Relaxed structures from a DFT study of interstitial B at the Σ7 (321)[-111] symmetric tilt grain boundary in CsCl-type RuAl

They can include metastable forms and reference structures, such as a clean host or a free molecule. Learned potentials proposed many of the starting structures, and made any amorphous part.

A periodic cell (Al90BRu90), relaxed in r2SCAN with the first 24 atoms held:
181
Lattice="8.6113 -6.4441 0 6.889 6.4441 0 0 0 24.3946" pbc="T T T"
Ru 3.424 -1.049 1.202
Ru 8.591 -1.049 1.202
Ru 13.757 -1.049 1.202
Al 6.037 -1.088 1.291
Al 11.203 -1.088 1.291
Al 7.759 5.356 1.291
Al 5.936 -0.895 22.916
Al 11.103 -0.895 22.916
Al 7.659 5.549 22.916
Ru 3.324 -0.909 22.984
Ru 8.491 -0.909 22.984
Ru 13.658 -0.909 22.984
Al 4.276 -3.051 24.081
Al 9.443 -3.051 24.081
Al 5.999 3.393 24.081
Ru 6.864 -3.088 24.207
Ru 12.03 -3.088 24.207
Ru 8.586 3.356 24.207
Al 7.646 -5.486 24.324
Al 4.201 0.958 24.324
Al 9.368 0.958 24.324
Ru 1.652 1.001 24.379
Ru 6.818 1.001 24.379
Ru 11.985 1.001 24.379
Ru 8.751 -5.161 2.076
Ru 5.306 1.284 2.079
Ru 10.472 1.283 2.074
Al 2.756 1.277 2.184
Al 7.921 1.278 2.185
Al 13.089 1.279 2.182
Ru 5.102 -2.908 2.686
Al 7.687 -2.877 2.741
Ru 10.268 -2.911 2.687
Ru 6.823 3.533 2.689
Al 4.242 3.567 2.741
Al 9.409 3.566 2.74
Ru 1.738 -0.586 3.617
Al 4.332 -0.589 3.629
Ru 6.904 -0.585 3.619
Al 9.497 -0.589 3.624
Ru 12.071 -0.586 3.613
Al 14.664 -0.59 3.624
Ru 6.96 -4.708 4.447
Al 9.55 -4.719 4.472
Ru 3.516 1.735 4.45
Al 6.106 1.724 4.477
Ru 8.682 1.738 4.452
Al 11.269 1.724 4.464
Al 6.015 -2.441 5.145
Al 11.182 -2.44 5.142
Al 7.739 4.003 5.15
Ru 3.448 -2.437 5.164
Ru 8.617 -2.434 5.163
Ru 5.173 4.007 5.163
Al 2.616 -0.142 5.997
Ru 5.2 -0.138 6.005
Al 7.785 -0.132 5.997
Ru 10.365 -0.137 5.995
Al 12.947 -0.142 5.987
Ru 6.923 6.306 5.995
Al 7.821 -4.274 6.831
Ru 10.397 -4.28 6.827
Al 4.38 2.167 6.842
Ru 6.949 2.166 6.837
Al 9.543 2.165 6.847
Ru 12.108 2.159 6.815
Al 4.314 -2.003 7.548
Ru 6.91 -1.991 7.547
Ru 12.071 -2.004 7.549
Al 6.041 4.452 7.549
Al 9.485 -1.987 7.551
Ru 8.63 4.439 7.562
Al 0.899 0.29 8.368
Ru 3.491 0.305 8.376
Al 6.067 0.3 8.388
Ru 8.655 0.306 8.383
Al 11.224 0.291 8.373
Ru 13.816 0.3 8.354
Al 6.134 -3.828 9.156
Ru 8.715 -3.831 9.236
Al 11.321 -3.812 9.228
Al 7.872 2.622 9.238
Ru 5.27 2.624 9.255
Ru 10.427 2.6 9.273
Al 2.562 -1.568 9.895
Ru 5.159 -1.592 9.933
Al 7.734 -1.56 9.895
Al 12.88 -1.554 9.871
Ru 10.322 -1.581 9.964
Ru 6.888 4.859 9.954
Al 7.855 -5.697 10.648
Ru 1.84 0.825 10.742
Al 4.392 0.817 10.698
Al 9.534 0.766 10.737
Ru 7.008 0.829 10.773
Ru 12.155 0.829 10.755
Ru 6.914 -3.516 11.721
Al 9.546 -3.457 11.764
Al 6.072 3.011 11.812
Al 11.206 3.026 11.862
Ru 3.485 3.046 11.969
Ru 8.636 3.029 11.976
Al 6.017 -0.966 12.085
Al 11.193 -1.002 12.142
Al 7.796 5.442 12.129
Ru 13.767 -1.075 12.166
Ru 3.448 -1.035 12.188
Ru 8.514 -1.196 12.291
Al 7.725 -5.431 13.434
B 6.959 -2.469 13.432
Ru 12.063 1.032 13.367
Ru 1.732 1.052 13.375
Ru 6.903 1.086 13.392
Al 4.302 1.033 13.486
Al 9.457 1.037 13.5
Ru 5.188 -1.367 14.286
Ru 6.769 5.172 14.301
Al 12.785 -1.255 14.413
Al 2.446 -1.242 14.401
Ru 10.288 -1.233 14.366
Ru 8.514 -3.39 14.639
Al 7.74 -0.942 14.601
Al 11.23 -3.564 14.926
Ru 5.21 2.908 14.881
Al 7.789 2.908 14.949
Ru 10.362 2.928 14.875
Al 5.991 -3.635 15.104
Al 0.836 0.623 15.799
Ru 3.427 0.602 15.83
Ru 13.79 0.601 15.821
Al 5.985 0.616 15.852
Al 11.208 0.625 15.857
Ru 8.65 0.72 15.945
Al 4.239 -1.722 16.679
Ru 6.835 -1.719 16.708
Al 9.404 -1.717 16.698
Ru 11.99 -1.738 16.676
Al 5.953 4.706 16.686
Ru 8.542 4.727 16.66
Al 7.763 -3.998 17.362
Ru 10.317 -4.006 17.355
Al 4.319 2.443 17.363
Ru 6.886 2.436 17.398
Ru 12.051 2.436 17.438
Al 9.509 2.513 17.428
Ru 8.577 -6.314 18.2
Al 2.543 0.127 18.213
Ru 5.125 0.129 18.218
Ru 10.304 0.134 18.229
Al 12.888 0.118 18.215
Al 7.707 0.118 18.264
Ru 3.398 -2.165 19.072
Al 5.969 -2.175 19.08
Ru 8.566 -2.196 19.059
Al 11.127 -2.189 19.056
Ru 5.113 4.259 19.06
Al 7.685 4.262 19.055
Ru 6.87 -4.476 19.78
Al 9.459 -4.491 19.759
Ru 3.417 1.974 19.77
Al 6.007 1.958 19.773
Ru 8.587 1.975 19.791
Al 11.173 1.96 19.795
Ru 12.015 -0.351 20.604
Ru 1.677 -0.349 20.603
Al 4.273 -0.316 20.607
Ru 6.846 -0.346 20.62
Al 9.437 -0.332 20.605
Al 14.608 -0.327 20.596
Al 4.175 3.756 21.449
Ru 5.052 -2.67 21.477
Al 7.623 -2.688 21.451
Ru 10.219 -2.676 21.473
Ru 6.773 3.775 21.47
Al 9.344 3.757 21.455
Al 2.629 1.51 22.1
Al 7.794 1.518 22.113
Al 12.964 1.512 22.105
Ru 8.639 -4.925 22.182
Ru 5.187 1.525 22.184
Ru 10.358 1.516 22.189

A periodic cell (Al90BRu90), relaxed in r2SCAN with the first 24 atoms held:
181
Lattice="8.6113 -6.4441 0 6.889 6.4441 0 0 0 24.3946" pbc="T T T"
Ru 3.424 -1.049 1.202
Ru 8.591 -1.049 1.202
Ru 13.757 -1.049 1.202
Al 6.037 -1.088 1.291
Al 11.203 -1.088 1.291
Al 7.759 5.356 1.291
Al 5.936 -0.895 22.916
Al 11.103 -0.895 22.916
Al 7.659 5.549 22.916
Ru 3.324 -0.909 22.984
Ru 8.491 -0.909 22.984
Ru 13.658 -0.909 22.984
Al 4.276 -3.051 24.081
Al 9.443 -3.051 24.081
Al 5.999 3.393 24.081
Ru 6.864 -3.088 24.207
Ru 12.03 -3.088 24.207
Ru 8.586 3.356 24.207
Al 7.646 -5.486 24.324
Al 4.201 0.958 24.324
Al 9.368 0.958 24.324
Ru 1.652 1.001 24.379
Ru 6.818 1.001 24.379
Ru 11.985 1.001 24.379
Ru 8.759 -5.138 2.07
Ru 5.318 1.305 2.068
Ru 10.484 1.306 2.071
Al 2.765 1.303 2.171
Al 7.935 1.302 2.177
Al 13.101 1.303 2.179
Ru 5.107 -2.89 2.695
Al 7.694 -2.856 2.749
Ru 10.273 -2.888 2.692
Al 4.248 3.588 2.745
Ru 6.829 3.554 2.693
Al 9.416 3.588 2.748
Ru 1.751 -0.554 3.611
Al 4.345 -0.557 3.62
Ru 6.918 -0.555 3.611
Al 9.512 -0.558 3.622
Ru 12.084 -0.552 3.613
Al 14.68 -0.554 3.622
Ru 6.973 -4.673 4.45
Ru 3.526 1.769 4.434
Ru 8.697 1.768 4.444
Al 9.562 -4.684 4.466
Al 6.118 1.759 4.468
Al 11.287 1.762 4.475
Al 6.036 -2.403 5.147
Al 11.203 -2.4 5.139
Al 7.758 4.042 5.14
Ru 3.47 -2.393 5.162
Ru 8.635 -2.394 5.164
Ru 5.193 4.054 5.155
Al 2.64 -0.087 5.993
Ru 5.223 -0.097 5.991
Al 7.804 -0.095 5.995
Ru 10.389 -0.092 5.996
Al 12.973 -0.089 6.002
Ru 6.946 6.356 5.995
Al 7.845 -4.225 6.841
Ru 10.413 -4.222 6.818
Al 4.39 2.213 6.797
Ru 6.973 2.213 6.819
Al 9.567 2.217 6.832
Ru 12.136 2.217 6.835
Al 4.344 -1.933 7.55
Al 9.51 -1.935 7.548
Ru 12.095 -1.949 7.547
Al 6.065 4.517 7.533
Ru 8.655 4.5 7.539
Ru 6.931 -1.954 7.555
Al 6.098 0.344 8.367
Al 11.263 0.347 8.38
Al 0.95 0.387 8.37
Ru 3.526 0.373 8.373
Ru 8.691 0.363 8.371
Ru 13.857 0.38 8.384
Al 6.175 -3.75 9.243
Al 11.328 -3.766 9.212
Ru 5.274 2.672 9.174
Al 7.898 2.692 9.205
Ru 10.464 2.682 9.242
Ru 8.752 -3.749 9.257
Al 2.587 -1.49 9.857
Al 7.746 -1.514 9.878
Al 12.921 -1.508 9.851
Ru 6.936 4.99 9.908
Ru 5.181 -1.506 9.961
Ru 10.354 -1.524 9.967
Al 7.9 -5.517 10.714
Al 4.454 0.882 10.709
Ru 7.059 0.851 10.733
Al 9.61 0.882 10.702
Ru 1.896 0.905 10.801
Ru 12.199 0.89 10.766
Al 6.206 3.088 11.43
Al 11.279 3.064 11.82
Al 9.561 -3.375 11.909
Ru 6.947 -3.354 12.015
Ru 8.695 3.112 11.958
Al 6.1 -0.958 12.129
Al 11.27 -0.981 12.131
Ru 13.798 -0.975 12.119
Ru 3.609 3.039 12.116
Al 7.785 5.5 12.13
Ru 3.462 -1.021 12.162
Ru 8.653 -0.986 12.167
B 5.368 3.83 13.321
Ru 1.72 1.029 13.424
Ru 6.853 1.107 13.355
Ru 12.046 1.057 13.387
Al 7.731 -5.426 13.498
Al 4.264 1.004 13.546
Al 9.418 1.087 13.486
Ru 5.024 -1.336 14.282
Ru 10.183 -1.298 14.294
Ru 6.792 5.087 14.334
Al 2.424 -1.304 14.403
Al 7.565 -1.285 14.37
Al 12.727 -1.204 14.439
Ru 8.646 -3.564 14.892
Ru 10.379 2.877 14.913
Al 6.075 -3.597 14.957
Al 11.189 -3.588 15.003
Ru 5.131 2.841 15.03
Al 7.78 2.835 15.003
Al 5.993 0.521 15.829
Ru 8.571 0.556 15.824
Al 11.143 0.565 15.846
Al 0.82 0.561 15.863
Ru 3.408 0.557 15.861
Ru 13.747 0.576 15.851
Al 4.216 -1.763 16.692
Ru 6.808 -1.774 16.658
Al 9.378 -1.766 16.687
Ru 11.966 -1.77 16.683
Al 5.937 4.694 16.71
Ru 8.53 4.666 16.686
Ru 10.296 -4.051 17.408
Al 7.743 -4.032 17.376
Ru 6.85 2.392 17.392
Al 9.465 2.396 17.371
Ru 12.031 2.396 17.389
Al 4.262 2.396 17.459
Ru 8.557 -6.349 18.231
Al 2.532 0.086 18.233
Ru 5.119 0.084 18.223
Al 7.698 0.089 18.214
Ru 10.277 0.09 18.221
Al 12.862 0.092 18.225
Ru 3.373 -2.222 19.067
Al 5.943 -2.219 19.057
Ru 8.536 -2.214 19.059
Al 11.108 -2.221 19.07
Ru 5.095 4.234 19.074
Al 7.662 4.224 19.068
Ru 6.856 -4.497 19.779
Al 9.443 -4.51 19.782
Ru 3.405 1.939 19.806
Al 6 1.931 19.775
Ru 8.58 1.944 19.78
Al 11.17 1.93 19.769
Ru 1.669 -0.374 20.607
Al 4.263 -0.357 20.602
Ru 6.835 -0.372 20.602
Al 9.426 -0.353 20.602
Ru 11.999 -0.37 20.603
Al 14.594 -0.35 20.609
Ru 5.048 -2.689 21.477
Al 7.615 -2.701 21.457
Ru 10.211 -2.685 21.48
Al 4.169 3.743 21.464
Al 9.337 3.741 21.461
Ru 6.768 3.754 21.479
Al 2.617 1.496 22.116
Al 7.789 1.493 22.102
Al 12.954 1.495 22.103
Ru 8.627 -4.938 22.184
Ru 5.186 1.504 22.184
Ru 10.353 1.505 22.181

A slab (Al90BRu90, net moment 6.6 μB), relaxed in r2SCAN with the first 24 atoms held:
181
Lattice="8.6113 -6.4441 0 6.889 6.4441 0 0 0 36.19" pbc="T T F"
Al 6.046 -1.102 15.931
Al 11.212 -1.102 15.931
Al 7.768 5.342 15.931
Ru 3.434 -1.059 16.024
Ru 8.601 -1.059 16.024
Ru 13.768 -1.059 16.024
Ru 1.659 0.991 17.229
Ru 6.826 0.991 17.229
Ru 11.992 0.991 17.229
Al 7.652 -5.491 17.29
Al 4.207 0.953 17.29
Al 9.374 0.953 17.29
Ru 6.867 -3.093 17.421
Ru 12.033 -3.093 17.421
Ru 8.589 3.351 17.421
Al 4.282 -3.061 17.555
Al 9.449 -3.061 17.555
Al 6.005 3.383 17.555
Ru 3.332 -0.911 18.633
Ru 8.499 -0.911 18.633
Ru 13.665 -0.911 18.633
Al 5.945 -0.894 18.704
Al 11.111 -0.894 18.704
Al 7.667 5.55 18.704
Al 7.629 -5.662 6.506
Al 4.185 0.782 6.506
Al 9.352 0.782 6.506
Ru 1.623 0.768 6.578
Ru 6.79 0.767 6.578
Ru 11.956 0.767 6.578
Ru 5.244 -1.434 7.225
Ru 10.411 -1.434 7.225
Ru 6.967 5.01 7.225
Al 2.675 -1.513 7.281
Al 7.842 -1.513 7.281
Al 13.009 -1.513 7.281
Ru 8.777 -3.81 7.876
Ru 5.333 2.634 7.876
Ru 10.499 2.634 7.876
Al 6.172 -3.741 7.994
Al 11.339 -3.741 7.994
Al 7.894 2.703 7.994
Ru 3.467 0.366 8.844
Ru 8.634 0.366 8.843
Ru 13.801 0.366 8.844
Al 0.882 0.33 8.906
Al 6.049 0.33 8.906
Al 11.216 0.33 8.906
Ru 6.951 -1.951 9.628
Ru 12.117 -1.951 9.628
Al 4.359 -1.942 9.614
Al 9.525 -1.942 9.614
Al 6.081 4.502 9.614
Ru 8.673 4.493 9.628
Al 7.851 -4.228 10.344
Al 4.406 2.216 10.344
Al 9.573 2.216 10.344
Ru 10.42 -4.227 10.375
Ru 6.975 2.217 10.375
Ru 12.142 2.217 10.375
Al 2.617 -0.106 11.22
Ru 5.198 -0.101 11.215
Al 7.784 -0.105 11.22
Ru 10.365 -0.1 11.215
Al 12.951 -0.105 11.221
Ru 6.92 6.344 11.215
Ru 3.466 -2.401 12.016
Al 6.037 -2.398 12.049
Ru 8.633 -2.401 12.016
Al 11.203 -2.398 12.049
Ru 5.188 4.043 12.016
Al 7.759 4.046 12.049
Al 9.551 -4.682 12.733
Al 6.107 1.762 12.733
Al 11.274 1.762 12.733
Ru 6.96 -4.679 12.75
Ru 3.516 1.766 12.75
Ru 8.683 1.765 12.75
Ru 1.737 -0.558 13.602
Al 4.332 -0.571 13.589
Ru 6.904 -0.558 13.602
Al 9.498 -0.571 13.589
Ru 12.07 -0.558 13.602
Al 14.665 -0.571 13.589
Al 7.701 -2.862 14.444
Al 4.257 3.582 14.444
Al 9.423 3.582 14.444
Ru 5.108 -2.896 14.514
Ru 10.275 -2.896 14.514
Ru 6.831 3.548 14.514
Al 2.777 1.298 15.032
Al 7.944 1.297 15.032
Al 13.111 1.297 15.032
Ru 8.77 -5.15 15.142
Ru 5.326 1.294 15.142
Ru 10.492 1.294 15.141
Ru 8.641 -4.948 19.432
Ru 5.196 1.496 19.433
Ru 10.362 1.496 19.433
Al 2.628 1.493 19.51
Al 7.796 1.493 19.511
Al 12.961 1.493 19.509
Ru 5.071 -2.689 20.149
Al 7.64 -2.707 20.172
Ru 10.238 -2.688 20.15
Al 4.196 3.737 20.173
Al 9.363 3.738 20.172
Ru 6.794 3.755 20.151
Ru 1.69 -0.38 21.029
Al 4.284 -0.359 21.027
Ru 6.856 -0.378 21.028
Al 9.451 -0.357 21.03
Ru 12.023 -0.379 21.027
Al 14.615 -0.361 21.022
Ru 6.867 -4.51 21.832
Al 9.454 -4.518 21.84
Ru 3.423 1.934 21.835
Al 6.01 1.925 21.842
Ru 8.591 1.937 21.835
Al 11.177 1.925 21.84
Ru 3.399 -2.215 22.577
Al 5.971 -2.221 22.577
Ru 8.566 -2.214 22.575
Al 11.141 -2.219 22.583
Ru 5.122 4.228 22.576
Al 7.697 4.223 22.589
Ru 8.576 -6.361 23.416
Al 2.554 0.079 23.417
Ru 5.136 0.086 23.427
Al 7.725 0.084 23.415
Ru 10.304 0.089 23.433
Al 12.886 0.077 23.415
Al 7.732 -4.05 24.207
Ru 10.313 -4.061 24.216
Al 4.288 2.393 24.216
Ru 6.867 2.381 24.22
Al 9.455 2.397 24.217
Ru 12.032 2.379 24.219
Al 4.262 -1.761 24.98
Ru 6.844 -1.763 24.972
Al 9.428 -1.769 24.972
Ru 12.01 -1.766 24.992
Al 5.985 4.678 24.977
Ru 8.576 4.683 24.999
Al 0.84 0.536 25.788
Ru 3.424 0.543 25.811
Al 6.033 0.545 25.829
Ru 8.605 0.542 25.808
Ru 13.758 0.544 25.801
Al 11.194 0.554 25.85
Al 6.012 -3.607 26.604
Ru 8.599 -3.615 26.587
Al 11.182 -3.605 26.62
Ru 5.154 2.832 26.6
Al 7.742 2.843 26.596
Ru 10.323 2.855 26.597
Al 7.708 -1.344 27.311
Al 12.88 -1.313 27.327
Al 2.549 -1.299 27.394
Ru 5.139 -1.302 27.357
Ru 10.298 -1.314 27.355
Ru 6.854 5.142 27.351
Al 4.431 0.993 28.133
Al 7.744 -5.439 28.189
Ru 1.67 1.022 28.246
Al 9.564 1.023 28.175
Ru 7.022 0.968 28.292
Ru 12.116 1.001 28.325
Al 9.445 -3.121 28.932
Al 6.036 3.26 28.936
Al 4.282 -3.126 28.963
Ru 6.872 -3.121 28.983
Ru 8.592 3.301 28.971
Ru 12.027 -3.207 29.083
Ru 8.476 -0.848 29.637
Al 5.902 -0.881 29.685
Al 11.05 -0.876 29.691
Ru 13.653 -0.942 29.652
Al 7.654 5.526 29.668
Ru 3.362 -0.682 29.755
B 2.989 1.333 29.759

A slab (Al90BRu90, net moment 6.8 μB), relaxed in r2SCAN with the first 24 atoms held:
181
Lattice="8.6113 -6.4441 0 6.889 6.4441 0 0 0 36.19" pbc="T T F"
Al 6.046 -1.102 15.931
Al 11.212 -1.102 15.931
Al 7.768 5.342 15.931
Ru 3.434 -1.059 16.024
Ru 8.601 -1.059 16.024
Ru 13.768 -1.059 16.024
Ru 1.659 0.991 17.229
Ru 6.826 0.991 17.229
Ru 11.992 0.991 17.229
Al 7.652 -5.491 17.29
Al 4.207 0.953 17.29
Al 9.374 0.953 17.29
Ru 6.867 -3.093 17.421
Ru 12.033 -3.093 17.421
Ru 8.589 3.351 17.421
Al 4.282 -3.061 17.555
Al 9.449 -3.061 17.555
Al 6.005 3.383 17.555
Ru 3.332 -0.911 18.633
Ru 8.499 -0.911 18.633
Ru 13.665 -0.911 18.633
Al 5.945 -0.894 18.704
Al 11.111 -0.894 18.704
Al 7.667 5.55 18.704
B 9.962 -3.449 6.442
Ru 1.713 0.979 6.446
Al 7.73 -5.703 6.531
Ru 12.007 0.722 6.549
Al 4.256 0.78 6.512
Al 9.406 0.779 6.507
Ru 6.83 0.812 6.565
Ru 10.376 -1.548 7.127
Ru 5.215 -1.464 7.23
Ru 6.936 4.96 7.242
Al 2.624 -1.465 7.251
Al 7.789 -1.462 7.285
Al 12.988 -1.522 7.28
Ru 5.384 2.632 7.905
Ru 10.479 2.662 7.872
Al 6.108 -3.775 8.005
Ru 8.642 -3.761 7.954
Al 7.928 2.687 8.017
Al 11.407 -3.786 8.06
Ru 8.656 0.347 8.842
Al 0.909 0.36 8.804
Ru 3.497 0.359 8.839
Ru 13.824 0.357 8.847
Al 6.067 0.314 8.886
Al 11.239 0.344 8.87
Ru 6.946 -1.957 9.635
Ru 12.114 -1.955 9.623
Al 4.354 -1.947 9.62
Al 9.525 -1.945 9.603
Al 6.086 4.502 9.628
Ru 8.67 4.513 9.622
Al 9.565 2.222 10.339
Al 7.823 -4.24 10.4
Ru 10.403 -4.234 10.379
Al 4.404 2.212 10.358
Ru 6.974 2.209 10.383
Ru 12.126 2.212 10.389
Al 2.627 -0.102 11.213
Ru 5.208 -0.1 11.216
Al 7.793 -0.109 11.221
Ru 10.373 -0.104 11.197
Al 12.96 -0.106 11.217
Ru 6.939 6.345 11.191
Ru 3.466 -2.402 12.018
Ru 8.636 -2.398 12.021
Al 11.205 -2.4 12.044
Ru 5.191 4.044 12.017
Al 7.763 4.047 12.041
Al 6.038 -2.4 12.054
Al 9.547 -4.687 12.737
Al 6.107 1.762 12.738
Ru 8.682 1.767 12.75
Al 11.266 1.755 12.739
Ru 6.953 -4.683 12.764
Ru 3.513 1.764 12.753
Ru 1.741 -0.559 13.599
Al 4.334 -0.57 13.587
Ru 6.907 -0.558 13.602
Al 9.505 -0.566 13.582
Ru 12.074 -0.56 13.601
Al 14.672 -0.567 13.576
Al 7.701 -2.862 14.447
Al 4.256 3.582 14.444
Al 9.423 3.582 14.446
Ru 5.108 -2.896 14.515
Ru 10.275 -2.895 14.512
Ru 6.83 3.552 14.51
Al 2.775 1.297 15.033
Al 7.942 1.299 15.032
Al 13.107 1.295 15.038
Ru 8.768 -5.15 15.141
Ru 5.324 1.294 15.141
Ru 10.489 1.294 15.143
Ru 8.64 -4.949 19.433
Ru 5.195 1.496 19.433
Ru 10.361 1.495 19.434
Al 2.627 1.491 19.509
Al 7.794 1.491 19.509
Al 12.961 1.492 19.509
Ru 5.068 -2.69 20.148
Ru 10.235 -2.69 20.148
Ru 6.791 3.754 20.148
Al 7.638 -2.707 20.17
Al 4.193 3.737 20.17
Al 9.36 3.737 20.17
Ru 1.689 -0.379 21.029
Al 4.283 -0.359 21.028
Ru 6.855 -0.379 21.029
Al 9.45 -0.359 21.029
Ru 12.022 -0.379 21.029
Al 14.616 -0.359 21.029
Ru 6.865 -4.51 21.832
Al 9.451 -4.52 21.842
Ru 3.421 1.934 21.832
Al 6.007 1.924 21.842
Ru 8.588 1.934 21.833
Al 11.174 1.924 21.842
Ru 3.393 -2.215 22.574
Al 5.965 -2.224 22.574
Ru 8.56 -2.215 22.574
Al 11.132 -2.223 22.574
Ru 5.115 4.229 22.574
Al 7.688 4.221 22.574
Ru 8.581 -6.359 23.431
Al 2.557 0.083 23.42
Ru 5.136 0.085 23.431
Al 7.724 0.083 23.42
Ru 10.303 0.085 23.431
Al 12.89 0.083 23.42
Al 7.729 -4.051 24.211
Ru 10.308 -4.065 24.221
Al 4.285 2.393 24.211
Ru 6.863 2.379 24.221
Al 9.452 2.393 24.211
Ru 12.03 2.379 24.221
Al 4.249 -1.766 24.972
Ru 6.831 -1.765 24.973
Al 9.416 -1.766 24.972
Ru 11.998 -1.765 24.973
Al 5.972 4.678 24.972
Ru 8.553 4.679 24.973
Al 0.865 0.547 25.844
Ru 3.437 0.548 25.814
Al 6.032 0.547 25.844
Ru 8.604 0.548 25.814
Al 11.198 0.547 25.844
Ru 13.77 0.548 25.814
Al 6.013 -3.605 26.609
Ru 8.601 -3.61 26.594
Al 11.18 -3.605 26.61
Ru 5.156 2.834 26.594
Al 7.735 2.839 26.609
Ru 10.323 2.834 26.594
Al 2.518 -1.329 27.286
Al 7.685 -1.329 27.286
Al 12.851 -1.329 27.286
Ru 5.105 -1.296 27.356
Ru 10.271 -1.296 27.356
Ru 6.827 5.148 27.356
Al 7.805 -5.405 28.2
Al 4.36 1.039 28.2
Al 9.527 1.039 28.2
Ru 1.802 0.967 28.323
Ru 6.969 0.967 28.323
Ru 12.136 0.967 28.323
Al 4.337 -3.183 28.936
Al 9.504 -3.183 28.936
Al 6.06 3.261 28.936
Ru 6.904 -3.088 28.988
Ru 12.07 -3.089 28.988
Ru 8.626 3.356 28.988
Ru 3.263 -0.901 29.62
Ru 8.43 -0.901 29.62
Ru 13.597 -0.901 29.62
Al 5.823 -0.876 29.695
Al 10.99 -0.876 29.695
Al 7.546 5.568 29.695
